Relaxed structures: SnS2

Sheets with different numbers of (0001) layers were taken from layered SnS2, stacked as in the bulk. Each sheet stands free in vacuum, and its atoms and in-plane lattice relaxed.

SnS2 (R-3m), relaxed in HSE06+D3 (VASP):
{"group": "R-3m", "cell": {"a": 3.648, "c": 54.933}, "sites": [["S", "6c", 0, 0, 0.1376], ["S", "6c", 0, 0, 0.2485], ["S", "6c", 0, 0, 0.3597], ["Sn", "3a", 0, 0, 0], ["Sn", "6c", 0, 0, 0.4446]]}

SnS2 (R-3m), relaxed in r2SCAN+rVV10 (VASP):
{"group": "R-3m", "cell": {"a": 3.657, "c": 53.644}, "sites": [["S", "6c", 0, 0, 0.1385], ["S", "6c", 0, 0, 0.2494], ["S", "6c", 0, 0, 0.3606], ["Sn", "3a", 0, 0, 0], ["Sn", "6c", 0, 0, 0.4445]]}

A sheet of SnS2 (R-3m), 1 layer, relaxed in HSE06+D3 (VASP):
3
Lattice="3.6473 0 0 -1.8237 3.1587 0 0 0 15.9807" pbc="T T F"
S 0 2.106 6.536
Sn 0 0 7.99
S 1.824 1.053 9.444

A sheet of SnS2 (R-3m), 1 layer, relaxed in rVV10 (our DFT code):
3
Lattice="3.7254 0 0 -1.8627 3.2263 0 0 0 15.9807" pbc="T T F"
S 0 2.151 6.497
Sn 0 0 7.99
S 1.863 1.075 9.484

A sheet of SnS2 (R-3m), 1 layer, relaxed in r2SCAN+D3(BJ) (our DFT code):
3
Lattice="3.6575 0 0 -1.8288 3.1675 0 0 0 15.9807" pbc="T T F"
S 0 2.112 6.525
Sn 0 0 7.99
S 1.829 1.056 9.455

A sheet of SnS2 (R-3m), 1 layer, relaxed in r2SCAN+rVV10 (VASP):
3
Lattice="3.6509 0 0 -1.8254 3.1618 0 0 0 15.9807" pbc="T T F"
S 0 2.108 6.523
Sn 0 0 7.99
S 1.825 1.054 9.457

A sheet of SnS2 (R-3m), 2 layers, relaxed in HSE06+D3 (VASP):
6
Lattice="3.6477 0 0 -1.8238 3.159 0 0 0 21.841" pbc="T T F"
S 0 2.106 6.39
Sn 0 0 7.843
S 1.824 1.053 9.294
S 0 2.106 12.548
Sn 1.824 1.053 13.999
S 0 0 15.452

A sheet of SnS2 (R-3m), 2 layers, relaxed in rVV10 (our DFT code):
6
Lattice="3.7317 0 0 -1.8659 3.2318 0 0 0 21.841" pbc="T T F"
S 0 2.155 6.484
Sn 0 0 7.977
S 1.866 1.077 9.47
S 0 2.155 12.372
Sn 1.866 1.077 13.866
S 0 0 15.357

A sheet of SnS2 (R-3m), 2 layers, relaxed in r2SCAN+D3(BJ) (our DFT code):
6
Lattice="3.6586 0 0 -1.8293 3.1684 0 0 0 21.841" pbc="T T F"
S 0 2.112 6.472
Sn 0 0 7.936
S 1.829 1.056 9.399
S 0 2.112 12.443
Sn 1.829 1.056 13.906
S 0 0 15.37

A sheet of SnS2 (R-3m), 2 layers, relaxed in r2SCAN+rVV10 (VASP):
6
Lattice="3.6532 0 0 -1.8266 3.1638 0 0 0 21.841" pbc="T T F"
S 0 2.109 6.451
Sn 0 0 7.918
S 1.827 1.055 9.385
S 0 2.109 12.457
Sn 1.827 1.055 13.924
S 0 0 15.39

A sheet of SnS2 (R-3m), 3 layers, relaxed in HSE06+D3 (VASP):
9
Lattice="3.6474 0 0 -1.8237 3.1587 0 0 0 27.6602" pbc="T T F"
S 0 2.106 6.242
Sn 0 0 7.696
S 1.824 1.053 9.147
S 0 2.106 12.391
Sn 1.824 1.053 13.842
S 0 0 15.292
S 0 2.106 18.523
Sn 1.824 1.053 19.974
S 0 0 21.428

A sheet of SnS2 (R-3m), 3 layers, relaxed in rVV10 (our DFT code):
9
Lattice="3.735 0 0 -1.8675 3.2346 0 0 0 27.6602" pbc="T T F"
S 0 2.156 6.479
Sn 0 0 7.971
S 1.867 1.078 9.463
S 0 2.156 12.356
Sn 1.867 1.078 13.849
S 0 0 15.34
S 0 2.156 18.201
Sn 1.867 1.078 19.693
S 0 0 21.184

A sheet of SnS2 (R-3m), 3 layers, relaxed in r2SCAN+D3(BJ) (our DFT code):
9
Lattice="3.6598 0 0 -1.8299 3.1695 0 0 0 27.6602" pbc="T T F"
S 0 2.113 6.437
Sn 0 0 7.901
S 1.83 1.057 9.363
S 0 2.113 12.38
Sn 1.83 1.057 13.842
S 0 0 15.302
S 0 2.113 18.307
Sn 1.83 1.057 19.77
S 0 0 21.233

A sheet of SnS2 (R-3m), 3 layers, relaxed in r2SCAN+rVV10 (VASP):
9
Lattice="3.6542 0 0 -1.8271 3.1646 0 0 0 27.6602" pbc="T T F"
S 0 2.11 6.383
Sn 0 0 7.849
S 1.827 1.055 9.315
S 0 2.11 12.374
Sn 1.827 1.055 13.841
S 0 0 15.306
S 0 2.11 18.356
Sn 1.827 1.055 19.823
S 0 0 21.289
